Relaxed structures: AlSiTe

In AlSiTe, a fraction x of the Te atoms was replaced by Se. Every composition used one cell of 12 atoms with 4 of these sites, and the atoms and the lattice relaxed.

AlSiTe (C2/m), relaxed in r2SCAN+rVV10 (VASP):
{"group": "C2/m", "cell": {"a": 6.915, "b": 3.995, "c": 12.017, "beta": 101.02}, "sites": [["Al", "4i", 0.2456, 0, 0.737], ["Si", "4i", 0.177, 0, 0.531], ["Te", "4i", 0.1155, 0.5, 0.8469]]}

AlSiTe (C2/m), relaxed in rev-vdW-DF2 (VASP):
{"group": "C2/m", "cell": {"a": 6.936, "b": 4.008, "c": 11.975, "beta": 101.1}, "sites": [["Al", "4i", 0.2463, 0, 0.7391], ["Si", "4i", 0.1771, 0, 0.5314], ["Te", "4i", 0.1171, 0.5, 0.8514]]}

AlSiTe (C2/m), relaxed in LDA (SIESTA):
{"group": "C2/m", "cell": {"a": 6.855, "b": 3.961, "c": 11.738, "beta": 101.18}, "sites": [["Al", "4i", 0.2471, 0, 0.7418], ["Si", "4i", 0.1772, 0, 0.5318], ["Te", "4i", 0.1184, 0.5, 0.8559]]}

Al4Si4Te3Se (Pm), relaxed in rev-vdW-DF2 (VASP):
{"group": "Pm", "cell": {"a": 6.852, "b": 3.962, "c": 11.883, "beta": 101.0}, "sites": [["Al", "1a", 0.239, 0, 0.7441], ["Al", "1a", 0.7528, 0, 0.259], ["Al", "1b", 0.2544, 0.5, 0.262], ["Al", "1b", 0.7573, 0.5, 0.7428], ["Se", "1b", 0.1122, 0.5, 0.837], ["Si", "1a", 0.1766, 0, 0.5349], ["Si", "1a", 0.8223, 0, 0.468], ["Si", "1b", 0.3236, 0.5, 0.4715], ["Si", "1b", 0.679, 0.5, 0.5339], ["Te", "1a", 0.38, 0, 0.1456], ["Te", "1a", 0.6188, 0, 0.8556], ["Te", "1b", 0.884, 0.5, 0.1455]]}

Al2Si2TeSe (P2/m), relaxed in rev-vdW-DF2 (VASP):
{"group": "P2/m", "cell": {"a": 6.758, "b": 3.919, "c": 11.823, "beta": 102.27}, "sites": [["Al", "2m", 0.252, 0, 0.7457], ["Al", "2n", 0.2343, 0.5, 0.2566], ["Se", "2n", 0.1265, 0.5, 0.8393], ["Si", "2m", 0.1791, 0, 0.5346], ["Si", "2n", 0.3205, 0.5, 0.4677], ["Te", "2m", 0.3625, 0, 0.1385]]}

Al2Si2TeSe (P2/m), relaxed in LDA (SIESTA):
{"group": "P2/m", "cell": {"a": 6.684, "b": 3.877, "c": 11.618, "beta": 102.39}, "sites": [["Al", "2m", 0.2538, 0, 0.7478], ["Al", "2n", 0.2335, 0.5, 0.254], ["Se", "2n", 0.1287, 0.5, 0.843], ["Si", "2m", 0.1794, 0, 0.5349], ["Si", "2n", 0.3204, 0.5, 0.4671], ["Te", "2m", 0.3606, 0, 0.1346]]}

Al4Si4TeSe3 (Pm), relaxed in rev-vdW-DF2 (VASP):
{"group": "Pm", "cell": {"a": 6.687, "b": 3.868, "c": 11.618, "beta": 101.01}, "sites": [["Al", "1a", 0.2508, 0, 0.7515], ["Al", "1a", 0.7584, 0, 0.2529], ["Al", "1b", 0.243, 0.5, 0.2542], ["Al", "1b", 0.7497, 0.5, 0.7496], ["Se", "1a", 0.6174, 0, 0.8475], ["Se", "1b", 0.1144, 0.5, 0.8472], ["Se", "1b", 0.8849, 0.5, 0.1548], ["Si", "1a", 0.1796, 0, 0.5379], ["Si", "1a", 0.8234, 0, 0.4669], ["Si", "1b", 0.322, 0.5, 0.4679], ["Si", "1b", 0.6789, 0.5, 0.5356], ["Te", "1a", 0.3774, 0, 0.1341]]}

AlSiSe (C2/m), relaxed in r2SCAN+rVV10 (VASP):
{"group": "C2/m", "cell": {"a": 6.582, "b": 3.802, "c": 11.429, "beta": 101.05}, "sites": [["Al", "4i", 0.2493, 0.5, 0.2477], ["Se", "4i", 0.1167, 0.5, 0.8503], ["Si", "4i", 0.1786, 0, 0.5359]]}

AlSiSe (C2/m), relaxed in rev-vdW-DF2 (VASP):
{"group": "C2/m", "cell": {"a": 6.61, "b": 3.819, "c": 11.422, "beta": 101.11}, "sites": [["Al", "4i", 0.2487, 0.5, 0.2463], ["Se", "4i", 0.1181, 0.5, 0.8541], ["Si", "4i", 0.1787, 0, 0.5362]]}

AlSiSe (C2/m), relaxed in LDA (SIESTA):
{"group": "C2/m", "cell": {"a": 6.541, "b": 3.778, "c": 11.219, "beta": 101.15}, "sites": [["Al", "4i", 0.2482, 0.5, 0.2438], ["Se", "4i", 0.1191, 0.5, 0.8584], ["Si", "4i", 0.1789, 0, 0.5368]]}
